Relaxed point defects in Ga4Sb3As (I-42m)

Each is one defect in a periodic cell, named by the atoms that it adds and removes. Nearby atoms may have rearranged, and its site needn't be the most stable one. Unless it was free, the lattice is the bulk crystal's, which may come from another functional.

One As vacancy (As5Ga24Sb18, charge -3), loosely relaxed in r2SCAN:
47
Lattice="3.0088 -9.0265 -6.0089 3.0088 9.0265 -6.0089 9.0265 -3.0088 6.0089" pbc="T T T"
Sb 5.947 -2.892 -8.938
Sb 6.097 2.923 -8.943
Ga 7.448 -4.552 -7.52
Ga 10.559 -1.426 -7.493
Ga 4.609 4.513 -7.445
Ga 4.942 -0.968 -7.072
Ga 7.096 0.959 -7.11
Sb 3.063 -2.94 -6.091
Sb 3.017 -9.014 -5.991
As 6.017 -5.991 -6.035
Sb 8.878 -2.866 -5.989
As 12.009 0.004 -6.019
As 6.018 5.986 -5.988
Sb 3.165 2.856 -5.939
Ga 7.079 -0.938 -4.767
Ga 5.023 0.9 -4.793
Ga 7.436 -7.466 -4.594
Ga 4.544 -4.576 -4.553
Ga 10.596 -4.506 -4.57
Ga 10.564 1.467 -4.588
Ga 7.475 4.508 -4.588
Ga 13.451 -1.391 -4.519
Ga 4.613 7.434 -4.522
Sb 6.056 -2.923 -3.106
Sb 5.975 2.932 -3.075
Sb 5.968 -8.951 -2.977
Sb 9.023 -5.995 -3.043
Sb 12.097 -3.055 -2.97
Sb 3.065 0.027 -3.048
Sb 9.001 -0.011 -3.042
Sb 12.048 2.978 -2.996
Sb 9.019 5.993 -3.017
Ga 7.579 -4.416 -1.465
Ga 4.407 -1.633 -1.482
Ga 10.511 -1.571 -1.466
Ga 1.593 1.572 -1.467
Ga 7.626 1.617 -1.49
Ga 10.451 -7.564 -1.417
Ga 10.482 4.44 -1.446
Sb 5.948 -6.086 -0.145
As 9.051 -3.015 -0.013
Sb 6.026 -0.012 -0.044
As 9.037 3.015 -0.003
Ga 7.599 -1.583 1.43
Ga 10.501 -4.472 1.458
Ga 10.537 1.586 1.471
Sb 9.022 0.016 2.997

One As vacancy (As5Ga24Sb18, charge +1), loosely relaxed in r2SCAN:
47
Lattice="3.0088 -9.0265 -6.0089 3.0088 9.0265 -6.0089 9.0265 -3.0088 6.0089" pbc="T T T"
Sb 6.101 -3.062 -9.078
Sb 8.985 0.025 -8.871
Sb 6.103 2.86 -8.801
Ga 4.264 -1.802 -7.745
Ga 10.644 -1.45 -7.468
Ga 4.655 4.612 -7.469
Ga 7.436 -4.6 -7.405
Ga 7.276 1.06 -6.965
As 6.019 -6.046 -5.98
Sb 9 -2.955 -6.022
As 12.041 -0.019 -5.966
Sb 2.962 -3.128 -5.903
Ga 7.394 -1.062 -4.874
Ga 10.587 -4.599 -4.59
Ga 10.64 1.5 -4.573
Ga 7.529 4.619 -4.593
Ga 4.673 7.509 -4.556
Ga 7.422 -7.478 -4.514
Ga 13.563 -1.387 -4.534
Ga 4.569 1.579 -4.501
Ga 4.642 -4.673 -4.429
Sb 6.078 -2.834 -3.176
Sb 12.008 -2.968 -3.065
Sb 9.022 0.053 -3.061
Sb 9.032 -6.02 -3.014
Sb 3.043 0.016 -3.035
Sb 6.085 3.076 -2.993
Ga 7.59 -4.371 -1.562
Ga 4.475 -1.584 -1.486
Ga 10.421 -1.585 -1.483
Ga 1.587 1.6 -1.455
Ga 10.499 4.439 -1.453
Ga 10.414 -7.642 -1.444
Ga 7.602 1.575 -1.442
Sb 6.004 -6.024 -0.062
Sb 12.045 0.011 -0.086
As 3.057 -2.984 0.004
As 9.016 -3.001 -0.032
Sb 0.035 -0.001 0.003
Sb 6.008 -0.001 0.016
As 9.046 3.02 -0.029
Ga 10.462 -4.397 1.427
Ga 7.609 -1.573 1.434
Ga 10.442 1.57 1.438
Sb 9.083 -5.996 2.999
Sb 6.069 -3.006 3.005
Sb 9.028 0.003 3.001

One As vacancy (As5Ga24Sb18, charge -1), loosely relaxed in r2SCAN:
47
Lattice="3.0088 -9.0265 -6.0089 3.0088 9.0265 -6.0089 9.0265 -3.0088 6.0089" pbc="T T T"
Sb 5.961 -2.888 -8.89
Sb 8.931 0.065 -8.839
Sb 6.093 2.879 -8.825
Ga 7.423 -4.629 -7.525
Ga 4.612 4.599 -7.454
Ga 10.595 -1.45 -7.449
Ga 4.83 -1.155 -6.887
Ga 7.203 1.115 -6.851
As 6.012 -6.045 -6.009
Sb 8.996 -3.047 -6.045
As 12.015 -0.044 -5.94
Ga 7.271 -1.168 -4.995
Ga 4.802 1.187 -5.018
Ga 10.594 1.495 -4.579
Ga 7.482 4.59 -4.592
Ga 7.402 -7.48 -4.516
Ga 4.558 -4.648 -4.491
Ga 10.655 -4.595 -4.51
Ga 13.508 -1.447 -4.471
Ga 4.602 7.479 -4.484
Sb 6.063 -2.891 -3.176
Sb 3.103 0.041 -3.166
Sb 8.942 0 -3.155
Sb 5.968 2.92 -3.187
Sb 9.039 -6.043 -3.006
Sb 12.142 -3.091 -2.897
Ga 7.639 -4.359 -1.533
Ga 4.429 -1.578 -1.527
Ga 10.471 -1.543 -1.546
Ga 1.623 1.569 -1.509
Ga 7.562 1.583 -1.521
Ga 10.424 -7.661 -1.391
Ga 10.478 4.452 -1.441
Sb 6.03 -5.964 -0.104
As 9.057 -2.968 -0.054
Sb 12.026 -6.078 -0.015
As 3.016 -2.973 0.01
Sb 0.042 0.014 -0.006
Sb 5.988 -0.002 -0.018
Sb 12.046 0.009 -0.036
As 9.022 2.998 -0.049
Ga 10.477 -4.453 1.408
Ga 7.599 -1.572 1.409
Ga 10.464 1.646 1.521
Sb 9.045 -5.995 2.995
Sb 6.031 -3.002 2.993
Sb 9.018 -0.004 2.994

One As vacancy (As5Ga24Sb18, charge -2, atomic moments summing to 0.6 μB), loosely relaxed in r2SCAN:
47
Lattice="3.0088 -9.0265 -6.0089 3.0088 9.0265 -6.0089 9.0265 -3.0088 6.0089" pbc="T T T"
Sb 5.949 -2.895 -8.915
Sb 8.972 0.051 -8.924
Sb 6.089 2.902 -8.88
Ga 7.434 -4.584 -7.513
Ga 10.578 -1.454 -7.465
Ga 4.604 4.545 -7.434
Ga 4.877 -1.047 -7.009
Ga 7.185 1.034 -7.017
Sb 3.039 -3.006 -6.06
As 6.013 -6.021 -6.018
Sb 8.919 -2.94 -6.001
As 12.015 -0.023 -5.984
Sb 3.099 2.917 -5.97
As 6.026 6.017 -5.998
Ga 7.169 -0.988 -4.89
Ga 4.94 1.006 -4.911
Ga 7.422 -7.475 -4.557
Ga 10.588 1.485 -4.592
Ga 7.467 4.543 -4.584
Ga 4.561 -4.613 -4.518
Ga 10.609 -4.553 -4.544
Ga 13.481 -1.424 -4.496
Ga 4.607 7.447 -4.506
Sb 6.061 -2.892 -3.151
Sb 3.081 0.034 -3.103
Sb 8.978 0.017 -3.089
Sb 5.961 2.924 -3.12
Sb 9.021 -6.017 -3.019
Sb 9.028 6 -3.018
Sb 12.099 -3.071 -2.944
Ga 7.604 -4.376 -1.5
Ga 4.42 -1.602 -1.509
Ga 10.486 -1.552 -1.499
Ga 1.607 1.57 -1.487
Ga 7.591 1.613 -1.497
Ga 10.437 -7.608 -1.404
Ga 10.482 4.44 -1.448
Sb 5.985 -6.021 -0.125
As 9.053 -2.994 -0.028
Sb 0.026 0.007 0.005
Sb 6.008 -0.008 -0.031
As 9.029 3.011 -0.019
Ga 10.494 -4.466 1.434
Ga 7.597 -1.579 1.423
Ga 10.497 1.611 1.496
Sb 9.05 -6.03 3.005
Sb 9.016 0.005 3

One As vacancy (As5Ga24Sb18, charge -4, atomic moments summing to 0.6 μB), relaxed in r2SCAN:
47
Lattice="3.0088 -9.0265 -6.0089 3.0088 9.0265 -6.0089 9.0265 -3.0088 6.0089" pbc="T T T"
Sb 6.026 0.007 -11.988
Sb 5.949 -2.909 -8.925
Sb 8.954 0.068 -8.943
Sb 6.092 2.94 -8.936
Ga 7.471 -4.572 -7.514
Ga 10.557 -1.444 -7.477
Ga 4.597 4.532 -7.447
Ga 7.044 0.991 -7.06
Ga 5.011 -0.98 -7.031
Sb 3.066 -2.931 -6.084
Sb 8.958 2.941 -6.13
As 6.01 -6 -6.021
Sb 8.925 -2.931 -5.972
As 12.008 -0.007 -6.006
As 6.03 6.006 -6.003
Sb 3.102 2.913 -5.946
Ga 7.048 -1.005 -4.9
Ga 5.035 0.976 -4.932
Ga 7.418 -7.474 -4.562
Ga 10.618 -4.511 -4.563
Ga 10.547 1.448 -4.572
Ga 7.469 4.521 -4.578
Ga 4.54 -4.567 -4.544
Ga 13.453 -1.395 -4.504
Ga 4.615 7.424 -4.507
Sb 6.072 -2.937 -3.099
Sb 8.955 -0.06 -3.079
Sb 3.096 0.062 -3.081
Sb 5.964 2.924 -3.085
Sb 9.03 -6.005 -3.028
Sb 12.045 2.987 -3.001
Sb 9.028 6.003 -3.014
Sb 12.125 -3.065 -2.933
Ga 7.57 -4.421 -1.458
Ga 4.423 -1.61 -1.508
Ga 10.498 -1.548 -1.488
Ga 1.604 1.549 -1.471
Ga 7.631 1.605 -1.516
Ga 10.455 -7.571 -1.404
Ga 10.48 4.438 -1.439
As 9.052 -3.005 -0.012
Sb 6.022 0.001 -0.037
As 9.028 3.009 -0.002
Ga 7.606 -1.574 1.431
Ga 10.502 -4.45 1.463
Ga 10.533 1.597 1.451
Sb 9.032 0.021 3.007

One Sb vacancy (As6Ga24Sb17, charge +3), relaxed in r2SCAN:
47
Lattice="3.0088 -9.0265 -6.0089 3.0088 9.0265 -6.0089 9.0265 -3.0088 6.0089" pbc="T T T"
Sb 6.031 -3.026 -9.014
Ga 7.477 -4.586 -7.479
Ga 4.627 -1.445 -7.493
Ga 10.568 -1.428 -7.492
Ga 4.336 4.824 -7.173
Ga 7.704 1.187 -7.144
As 6.046 -6.057 -6.057
Sb 9.027 -3.009 -6.012
As 5.986 -0.043 -5.956
Sb 2.996 2.944 -5.968
Ga 4.848 -4.337 -4.853
Ga 13.203 -1.678 -4.864
Ga 7.502 -7.409 -4.577
Ga 10.64 -4.574 -4.595
Ga 7.45 -1.482 -4.532
Ga 4.621 1.431 -4.511
Ga 10.579 1.375 -4.517
Ga 7.425 4.601 -4.51
Ga 4.561 7.46 -4.527
Sb 6.011 -8.97 -3.058
Sb 9.064 -5.995 -3.024
Sb 12.036 -2.997 -2.956
Sb 3.009 -0.002 -3.013
Sb 8.995 -0.018 -2.977
Sb 6.04 3.002 -2.981
Sb 5.998 -3.04 -2.923
Ga 10.462 -7.619 -1.513
Ga 7.649 -4.47 -1.455
Ga 4.41 -1.551 -1.452
Ga 1.576 1.606 -1.523
Ga 10.437 4.427 -1.467
Ga 10.419 -1.581 -1.449
Ga 7.6 1.575 -1.427
As 8.977 -8.977 -0.055
Sb 0.052 -0.012 -0.062
Sb 11.985 -6.004 -0.048
As 3.031 -2.968 0.047
As 9.02 -3.018 0.002
Sb 6.01 -0.008 0
As 9.042 3.006 -0.007
Sb 6.044 -5.958 0.062
Ga 10.465 -4.407 1.435
Ga 7.59 -1.588 1.425
Ga 10.45 1.601 1.447
Sb 9.036 -6.027 2.953
Sb 6.021 -2.99 3.001
Sb 9.018 -0.004 2.962

One Sb vacancy (As6Ga24Sb17, charge -3), loosely relaxed in r2SCAN:
47
Lattice="3.0088 -9.0265 -6.0089 3.0088 9.0265 -6.0089 9.0265 -3.0088 6.0089" pbc="T T T"
Sb 5.97 0.125 -11.876
Sb 6.042 -2.979 -9.025
Sb 8.862 0.165 -9.009
Ga 5.016 3.894 -7.775
Ga 7.077 1.978 -7.654
Ga 7.44 -4.625 -7.481
Ga 10.55 -1.314 -7.456
Ga 4.537 -1.453 -7.415
As 6.014 0.092 -6.104
As 5.98 5.894 -6.112
As 5.989 -5.984 -5.989
Sb 9.009 -2.987 -6.039
Sb 3.06 -3.118 -5.897
Ga 7.427 -7.435 -4.597
Ga 10.653 -4.517 -4.55
Ga 7.378 -1.412 -4.598
Ga 4.54 1.386 -4.574
Ga 10.626 1.449 -4.598
Ga 7.473 4.641 -4.586
Ga 4.626 7.455 -4.637
Ga 4.219 -5.154 -4.193
Ga 13.805 -0.856 -4.146
Sb 5.899 -3.102 -3.131
Sb 9.031 -5.977 -3.035
Sb 12.139 -2.925 -3.037
Sb 2.985 -0.041 -2.981
Sb 9.039 -0.036 -3.036
Sb 6.031 3.001 -3.047
Sb 12.19 2.836 -2.937
Ga 7.563 -4.372 -1.502
Ga 4.448 -1.664 -1.464
Ga 7.615 1.568 -1.485
Ga 10.439 -7.546 -1.431
Ga 10.478 -1.649 -1.445
Ga 1.592 1.56 -1.412
Ga 10.571 4.46 -1.395
Sb 12.049 -0.013 -0.056
As 9.054 -9.026 0.014
Sb 6.004 -5.979 -0.042
As 9.02 -3.038 0.013
Sb 6.018 -0.025 -0.02
As 9.039 3.025 -0.016
Ga 10.49 1.589 1.429
Ga 10.45 -4.521 1.454
Ga 7.617 -1.573 1.457
Sb 6.019 -2.98 3.034
Sb 9.044 0.022 3.014

One Sb vacancy (As6Ga24Sb17, charge +1), relaxed in r2SCAN:
47
Lattice="3.0088 -9.0265 -6.0089 3.0088 9.0265 -6.0089 9.0265 -3.0088 6.0089" pbc="T T T"
Sb 6.026 -3.007 -9.015
Sb 8.799 0.214 -8.965
Ga 7.473 -4.591 -7.491
Ga 10.491 -1.345 -7.502
Ga 7.019 1.925 -7.508
Ga 4.982 4.133 -7.484
Ga 4.652 -1.413 -7.44
As 6.048 -6.05 -6.034
Sb 9.01 -2.988 -6.023
As 6.008 0.094 -6.026
Sb 3.039 2.987 -5.991
Sb 9.006 3.019 -5.993
As 6.018 5.945 -5.993
Ga 4.834 -4.351 -4.785
Ga 13.225 -1.665 -4.842
Ga 10.621 -4.568 -4.594
Ga 7.455 -1.373 -4.598
Ga 7.431 -7.463 -4.519
Ga 4.554 1.393 -4.51
Ga 10.598 1.43 -4.509
Ga 7.49 4.617 -4.521
Ga 4.617 7.449 -4.532
Sb 9.037 -5.993 -3.016
Sb 3.011 -0.041 -2.961
Sb 9.029 -0.023 -2.965
Sb 6.034 2.993 -3.003
Sb 9.039 6.034 -2.953
Sb 6.042 -2.97 -2.941
Sb 12.031 -3.002 -2.944
Sb 12.237 2.787 -2.947
Ga 10.468 -7.609 -1.509
Ga 1.585 1.598 -1.498
Ga 10.521 4.34 -1.478
Ga 7.617 -4.463 -1.407
Ga 4.406 -1.608 -1.378
Ga 10.442 -1.586 -1.378
Ga 7.578 1.561 -1.433
Sb 0.061 -0.038 -0.054
As 8.971 -8.968 -0.05
Sb 11.999 -6.003 -0.019
Sb 6 -0.014 0.039
As 9.033 3.002 -0.011
As 9.024 -3.04 0.051
Ga 10.479 1.606 1.419
Ga 10.437 -4.474 1.513
Ga 7.59 -1.594 1.463
Sb 9.05 0.008 2.963

One Sb vacancy (As6Ga24Sb17, charge -1), relaxed in r2SCAN:
47
Lattice="3.0088 -9.0265 -6.0089 3.0088 9.0265 -6.0089 9.0265 -3.0088 6.0089" pbc="T T T"
Sb 6.035 -2.963 -8.999
Ga 7.407 -4.607 -7.456
Ga 4.588 -1.35 -7.475
Ga 10.568 -1.306 -7.45
Ga 7.052 1.889 -7.411
Ga 5.012 4.1 -7.415
As 5.941 -6.052 -6.051
Sb 9.016 -2.977 -6.043
As 6.002 0.042 -5.992
Sb 3.013 2.992 -5.965
Sb 9.043 3.01 -5.954
As 6.042 5.959 -5.953
Ga 7.412 -7.42 -4.599
Ga 4.07 -5.022 -4.631
Ga 10.741 -4.412 -4.586
Ga 14.006 -0.922 -4.605
Ga 7.329 -1.535 -4.548
Ga 4.542 1.374 -4.511
Ga 10.619 1.378 -4.507
Ga 7.507 4.614 -4.49
Ga 4.653 7.483 -4.528
Sb 9.058 -5.91 -3.121
Sb 5.768 -3.266 -3.093
Sb 12.28 -2.725 -3.083
Sb 2.978 -0.099 -3.02
Sb 8.977 -0.089 -2.977
Sb 6.009 2.992 -2.983
Sb 5.85 -8.784 -2.928
Sb 12.236 2.775 -2.911
Ga 10.399 -7.522 -1.552
Ga 7.544 -4.455 -1.496
Ga 4.417 -1.685 -1.459
Ga 1.595 1.522 -1.523
Ga 10.506 -1.618 -1.432
Ga 7.587 1.558 -1.431
Ga 10.567 4.382 -1.425
Sb 11.999 -6.011 -0.082
As 9.078 -8.956 -0.022
As 9.004 -3.049 -0.023
Sb 0.062 0.007 0.018
Sb 5.977 -0.04 -0.012
As 9.049 3.024 -0.001
Ga 10.397 -4.541 1.428
Ga 7.602 -1.583 1.426
Ga 10.476 1.616 1.464
Sb 9.024 0.007 2.984
Sb 6.061 -2.983 3.071

One Sb vacancy (As6Ga24Sb17, charge -2, atomic moments summing to 0.6 μB), loosely relaxed in r2SCAN:
47
Lattice="3.0088 -9.0265 -6.0089 3.0088 9.0265 -6.0089 9.0265 -3.0088 6.0089" pbc="T T T"
Sb 6.016 0.071 -11.942
Sb 6.043 -2.971 -9.015
Ga 5.038 3.995 -7.598
Ga 7.424 -4.612 -7.466
Ga 4.562 -1.395 -7.462
Ga 10.561 -1.303 -7.45
Ga 7.056 1.897 -7.512
As 5.961 -6.019 -6.024
Sb 3.014 -3.05 -6.017
Sb 9.013 -2.978 -6.041
As 6.001 0.057 -6.037
Sb 3.023 2.993 -6.023
Sb 9.02 3.019 -6.001
As 6.014 5.926 -6.028
Ga 7.416 -7.424 -4.599
Ga 10.692 -4.467 -4.569
Ga 7.358 -1.476 -4.562
Ga 4.635 7.473 -4.592
Ga 4.535 1.38 -4.541
Ga 10.62 1.408 -4.548
Ga 7.492 4.626 -4.534
Ga 4.134 -5.058 -4.441
Ga 13.935 -0.868 -4.345
Sb 9.041 -5.946 -3.076
Sb 5.836 -3.186 -3.103
Sb 12.201 -2.822 -3.068
Sb 5.847 -8.819 -2.968
Sb 2.983 -0.073 -2.998
Sb 9.004 -0.059 -2.996
Sb 6.016 2.997 -3.016
Sb 12.222 2.8 -2.933
Ga 10.414 -7.54 -1.497
Ga 7.55 -4.423 -1.489
Ga 4.435 -1.674 -1.457
Ga 1.591 1.538 -1.473
Ga 7.594 1.57 -1.453
Ga 10.49 -1.636 -1.434
Ga 10.576 4.415 -1.416
As 9.071 -8.992 0.004
As 9.009 -3.046 -0.003
Sb 5.995 -0.031 -0.012
As 9.047 3.026 -0.01
Ga 10.431 -4.531 1.435
Ga 7.607 -1.577 1.442
Ga 10.488 1.603 1.442
Sb 9.037 0.015 2.993
Sb 6.042 -2.983 3.054

One Sb vacancy (As6Ga24Sb17, charge -4, atomic moments summing to 0.6 μB), relaxed in r2SCAN:
47
Lattice="3.0088 -9.0265 -6.0089 3.0088 9.0265 -6.0089 9.0265 -3.0088 6.0089" pbc="T T T"
Sb 5.976 0.095 -11.868
Sb 6.037 -2.99 -9.013
Sb 8.914 0.108 -8.994
Ga 5.092 4.018 -7.956
Ga 6.99 1.89 -7.833
Ga 7.417 -4.642 -7.45
Ga 4.525 -1.457 -7.403
Ga 10.588 -1.324 -7.44
As 6.024 0.054 -6.092
Sb 3.086 3.037 -6.131
As 5.981 5.92 -6.108
Sb 9.014 -2.998 -6.028
As 5.95 -5.98 -5.93
Sb 3.037 -3.096 -5.882
As 12.094 -0.023 -5.939
Ga 7.426 -7.445 -4.581
Ga 7.372 -1.426 -4.577
Ga 4.553 1.4 -4.608
Ga 10.609 1.484 -4.633
Ga 7.474 4.63 -4.615
Ga 4.653 7.444 -4.621
Ga 10.648 -4.533 -4.535
Ga 4.131 -5.108 -4.111
Ga 13.906 -0.909 -4.083
Sb 5.912 -3.104 -3.105
Sb 9.029 -5.993 -3.011
Sb 12.132 -2.93 -3.033
Sb 2.999 -0.014 -2.987
Sb 9.045 -0.019 -3.045
Sb 12.122 2.903 -2.963
Sb 6.023 3.011 -3.044
Sb 9.02 6.033 -2.978
Ga 7.545 -4.398 -1.471
Ga 4.456 -1.647 -1.456
Ga 7.619 1.577 -1.487
Ga 10.436 -7.564 -1.402
Ga 10.488 -1.616 -1.445
Ga 1.593 1.555 -1.388
Ga 10.552 4.464 -1.408
Sb 5.932 -6.035 -0.105
As 9.013 -3.012 0.008
Sb 6.029 -0.008 -0.014
As 9.044 3.017 -0.003
Ga 10.522 1.556 1.411
Ga 10.433 -4.48 1.458
Ga 7.616 -1.565 1.472
Sb 9.052 0.024 3.029

One Ga vacancy (As6Ga23Sb18, charge -3), relaxed in r2SCAN:
47
Lattice="3.0088 -9.0265 -6.0089 3.0088 9.0265 -6.0089 9.0265 -3.0088 6.0089" pbc="T T T"
Sb 6.013 0.006 -11.946
Sb 6.035 -2.973 -9.002
Sb 8.838 0.186 -8.815
Sb 6.188 2.829 -8.829
Ga 10.551 -1.365 -7.566
Ga 4.662 4.553 -7.567
Ga 7.448 -4.607 -7.46
Ga 4.635 -1.381 -7.382
Sb 8.873 2.851 -6.256
As 6.13 0.104 -6.114
As 6.015 -6.013 -5.961
Sb 3.01 -3.013 -6.009
Sb 9.019 -2.985 -6.022
As 11.999 -0.012 -6.013
Sb 3.054 3.01 -6.024
As 6.007 6.001 -6
Ga 10.528 1.506 -4.667
Ga 7.534 4.519 -4.672
Ga 10.602 -4.564 -4.555
Ga 7.35 -1.402 -4.608
Ga 4.632 1.332 -4.607
Ga 7.386 -7.535 -4.486
Ga 4.498 -4.64 -4.481
Ga 13.523 -1.295 -4.501
Ga 4.712 7.514 -4.486
Sb 9.026 -0.012 -3.052
Sb 9.007 -6.006 -3.009
Sb 6.036 -3.036 -2.995
Sb 12.08 -2.993 -3.008
Sb 3.005 0.007 -2.976
Sb 6.02 3.008 -3.045
Sb 12.004 2.992 -3.014
Sb 9.012 5.999 -3.017
Ga 10.474 -1.568 -1.47
Ga 7.61 1.577 -1.484
Ga 10.422 -7.594 -1.436
Ga 7.563 -4.482 -1.369
Ga 4.444 -1.612 -1.439
Ga 1.575 1.58 -1.406
Ga 10.477 4.46 -1.44
As 9.044 -2.998 -0.003
Sb 6.023 0.011 0.004
As 9.029 3.013 0.006
Ga 10.497 1.584 1.443
Ga 10.454 -4.443 1.46
Ga 7.605 -1.584 1.451
Sb 9.034 0.014 3.021

One Ga vacancy (As6Ga23Sb18, charge -2, atomic moments summing to 0.6 μB), relaxed in r2SCAN:
47
Lattice="3.0088 -9.0265 -6.0089 3.0088 9.0265 -6.0089 9.0265 -3.0088 6.0089" pbc="T T T"
Sb 6.008 -0.004 -11.982
Sb 6.023 -2.969 -9.002
Sb 8.836 0.203 -8.876
Sb 6.183 2.842 -8.908
Ga 7.457 -4.595 -7.478
Ga 10.526 -1.358 -7.505
Ga 4.663 4.526 -7.489
Ga 4.631 -1.392 -7.361
Sb 8.889 2.86 -6.249
As 6.132 0.117 -6.137
As 6.031 -6.006 -5.993
Sb 9.001 -2.983 -6.008
As 12 0.002 -6.003
Sb 3.043 2.994 -5.999
As 6.025 6.001 -5.987
Ga 7.538 4.515 -4.653
Ga 10.604 -4.566 -4.556
Ga 7.344 -1.382 -4.602
Ga 4.644 1.324 -4.6
Ga 10.531 1.508 -4.642
Ga 7.406 -7.501 -4.511
Ga 4.549 -4.624 -4.508
Ga 13.505 -1.357 -4.518
Ga 4.667 7.506 -4.504
Sb 9.011 -5.995 -3.006
Sb 6.045 -3.029 -2.99
Sb 12.07 -3.01 -2.996
Sb 3.012 0.008 -2.977
Sb 9.026 -0.011 -3.048
Sb 6.024 3.003 -3.048
Sb 12.029 2.972 -3.006
Sb 8.997 6.021 -3.017
Ga 10.472 -1.57 -1.464
Ga 7.602 1.575 -1.479
Ga 10.426 -7.597 -1.439
Ga 7.571 -4.477 -1.358
Ga 4.441 -1.612 -1.44
Ga 1.579 1.583 -1.417
Ga 10.463 4.449 -1.44
Sb 12.025 -6.029 0.006
As 9.05 -3 0.002
Sb 6.021 0.002 0.002
As 9.024 3.012 0.001
Ga 10.486 1.592 1.448
Ga 10.458 -4.444 1.473
Ga 7.607 -1.582 1.453
Sb 9.035 0.014 3.016

One interstitial As atom (As7Ga24Sb18, charge +1), loosely relaxed in r2SCAN:
49
Lattice="3.0088 -9.0265 -6.0089 3.0088 9.0265 -6.0089 9.0265 -3.0088 6.0089" pbc="T T T"
Sb 6.035 -2.982 -9.082
Sb 6.048 2.978 -8.951
Ga 7.43 -4.578 -7.534
Ga 4.587 -1.501 -7.476
Ga 10.66 -1.339 -7.488
Ga 4.634 4.59 -7.46
Ga 7.419 1.372 -7.387
As 5.891 -5.954 -6.152
Sb 9.002 -2.958 -6.112
Sb 15.005 -2.961 -5.991
As 5.964 -0.067 -5.975
Sb 3.074 -2.999 -5.868
Sb 9.013 2.943 -5.945
As 11.847 -0.129 -5.619
Ga 7.249 -7.418 -4.759
Ga 10.663 -4.494 -4.735
Ga 7.424 -1.491 -4.558
Ga 4.561 1.413 -4.56
Ga 7.461 4.621 -4.569
Ga 4.618 7.504 -4.586
Ga 4.617 -4.659 -4.507
Ga 13.469 -1.508 -4.391
Ga 10.468 1.427 -4.328
Sb 8.943 -5.929 -3.376
Sb 6.006 -8.963 -3.002
Sb 6.05 -3.095 -2.97
Sb 11.998 -3.097 -2.957
Sb 2.964 0.014 -2.99
Sb 6.008 3.017 -3.042
As 9.78 -8.356 -2.927
Sb 8.904 -0.066 -2.9
Sb 12.042 3.003 -2.95
Ga 7.619 -4.628 -1.463
Ga 4.42 -1.616 -1.505
Ga 10.436 -1.629 -1.459
Ga 1.456 1.619 -1.507
Ga 10.475 4.489 -1.48
Ga 7.515 1.585 -1.439
Ga 10.353 -7.677 -0.748
As 9.061 -3.18 -0.103
Sb 12.069 -0.032 -0.074
As 9.024 3.042 -0.107
As 3.015 -2.992 0.002
Sb 5.937 -0.013 -0.044
Ga 7.606 -1.727 1.206
Ga 10.564 1.691 1.244
Ga 10.432 -4.454 1.485
Sb 9.198 -0.096 2.563
Sb 6.052 -2.966 2.977

One interstitial As atom (As7Ga24Sb18, charge +3), loosely relaxed in r2SCAN:
49
Lattice="3.0088 -9.0265 -6.0089 3.0088 9.0265 -6.0089 9.0265 -3.0088 6.0089" pbc="T T T"
Sb 6.021 -2.99 -9.045
Sb 5.985 3.006 -9.008
Ga 7.422 -4.578 -7.521
Ga 4.622 -1.404 -7.509
Ga 4.54 4.565 -7.459
Ga 7.418 1.472 -7.419
Ga 10.473 -1.505 -7.348
As 5.921 -5.928 -6.096
Sb 3.018 -8.999 -5.996
Sb 3.102 -2.952 -5.96
As 6.016 -0.008 -6.019
As 11.978 -0.005 -5.991
Sb 8.998 3.016 -5.973
As 5.965 5.985 -6.015
Sb 8.928 -3.087 -5.938
Ga 7.306 -7.315 -4.67
Ga 10.651 -4.595 -4.584
Ga 13.463 -1.432 -4.57
Ga 4.61 1.428 -4.576
Ga 7.384 4.593 -4.578
Ga 4.588 7.437 -4.601
Ga 4.58 -4.583 -4.505
Ga 7.411 -1.407 -4.543
Ga 10.561 1.46 -4.521
As 9.098 -9.039 -3.12
Sb 5.993 -8.992 -3.031
Sb 9.023 -6.027 -3.049
Sb 6.023 -2.998 -2.97
Sb 12.041 -3.01 -3.023
Sb 3.054 0.01 -2.991
Sb 9.013 -0.029 -2.987
Sb 6.012 2.998 -2.987
Ga 10.491 -1.587 -1.485
Ga 1.571 1.536 -1.454
Ga 7.667 1.638 -1.467
Ga 7.551 -4.482 -1.433
Ga 4.396 -1.634 -1.403
Ga 10.518 4.474 -1.438
Ga 10.525 -7.522 -1.31
As 9.145 -3.139 -0.1
Sb 6.051 -0.01 0.011
Sb 12.019 -0.03 0.011
As 9.059 3.056 -0.032
Ga 7.765 -1.769 1.325
Ga 10.474 1.623 1.387
Ga 10.505 -4.462 1.485
Sb 9.04 -0.02 2.93
Sb 9.022 -6.01 3.001
Sb 6.012 -3.006 2.973

One interstitial As atom (As7Ga24Sb18, charge -1), relaxed in r2SCAN:
49
Lattice="3.0088 -9.0265 -6.0089 3.0088 9.0265 -6.0089 9.0265 -3.0088 6.0089" pbc="T T T"
Sb 6.11 -3.053 -8.951
Sb 6.022 3.024 -8.969
Sb 8.964 -0.02 -8.906
Ga 10.675 -1.407 -7.46
Ga 7.551 -4.613 -7.38
Ga 4.658 -1.462 -7.442
Ga 7.415 1.424 -7.381
Ga 4.524 4.538 -7.442
Sb 3.144 -8.943 -5.995
Sb 9.1 -2.981 -5.968
Sb 3.01 2.958 -5.96
As 5.934 -5.809 -5.907
As 6.01 -0.003 -5.946
As 5.935 5.875 -5.923
Ga 10.689 -4.611 -4.585
Ga 13.524 -1.426 -4.557
Ga 10.673 1.433 -4.613
Ga 7.157 -7.366 -4.476
Ga 4.468 -4.447 -4.531
Ga 7.47 -1.415 -4.518
Ga 4.601 1.395 -4.464
Ga 7.429 4.498 -4.471
Ga 4.6 7.427 -4.53
Sb 9.071 -6.135 -3.117
Sb 6.007 -3.001 -2.966
Sb 12.126 -3.046 -3.005
Sb 2.929 -0.086 -3.049
Sb 9.179 -0.041 -3.04
Sb 6.126 2.857 -2.815
Ga 7.62 -4.553 -1.57
Ga 10.536 -7.658 -1.524
Ga 10.536 -1.649 -1.457
Ga 10.616 4.64 -1.529
Ga 4.242 -1.789 -1.435
Ga 1.763 1.637 -1.376
Ga 8.062 1.616 -1.369
Sb 5.009 0.504 -0.604
As 9.017 -3.089 -0.135
As 9.112 -9.014 -0.011
Sb 6.034 -6.021 0.005
Sb 11.981 -5.974 -0.041
As 9.322 3.22 -0.01
As 7.229 0.572 0.655
Ga 10.385 -4.431 1.346
Ga 7.814 -1.622 1.376
Ga 10.525 1.605 1.474
Sb 6.059 -2.921 2.903
Sb 9.052 -6.002 2.983
Sb 9.198 -0.07 3.05
